Relaxed surfaces of CsSe3Sc2 (P-3m1)

Miller indices refer to the conventional cell with roughly a = 3.9 Å, c = 11.6 Å. A slab's termination, or an adsorbate's site, needn't be the most stable one. Unless it was free, the lattice is the bulk crystal's, which may come from another functional.

A (0001) slab (2 Cs, 4 Sc and 6 Se atoms), relaxed in r2SCAN:
12
Lattice="3.965 0 0 0 6.8676 0 0 0 27.8404" pbc="T T F"
Cs 0 6.83 8.397
Se 0 2.31 10.847
Se 1.982 5.704 10.886
Sc 1.982 1.173 12.28
Sc 0 4.55 12.308
Se 0 0.003 13.906
Se 1.982 3.431 13.935
Sc 1.982 5.751 15.533
Sc 0 2.261 15.56
Se 1.982 1.124 16.993
Se 0 4.598 16.955
Cs 1.982 3.471 19.444

A (0001) slab with Sc2Se3 beyond the crystal's formula (1 Cs, 4 Sc and 6 Se atoms), relaxed in r2SCAN:
11
Lattice="3.965 0 0 -1.9825 3.4338 0 0 0 33.9377" pbc="T T F"
Se 0 2.289 8.167
Sc 1.982 1.145 9.451
Se 0 0 11.219
Sc 0 2.289 12.847
Se 1.982 1.145 14.285
Cs 0 0 16.969
Se 0 2.289 19.653
Sc 1.982 1.145 21.09
Se 0 0 22.719
Sc 0 2.289 24.487
Se 1.982 1.145 25.77
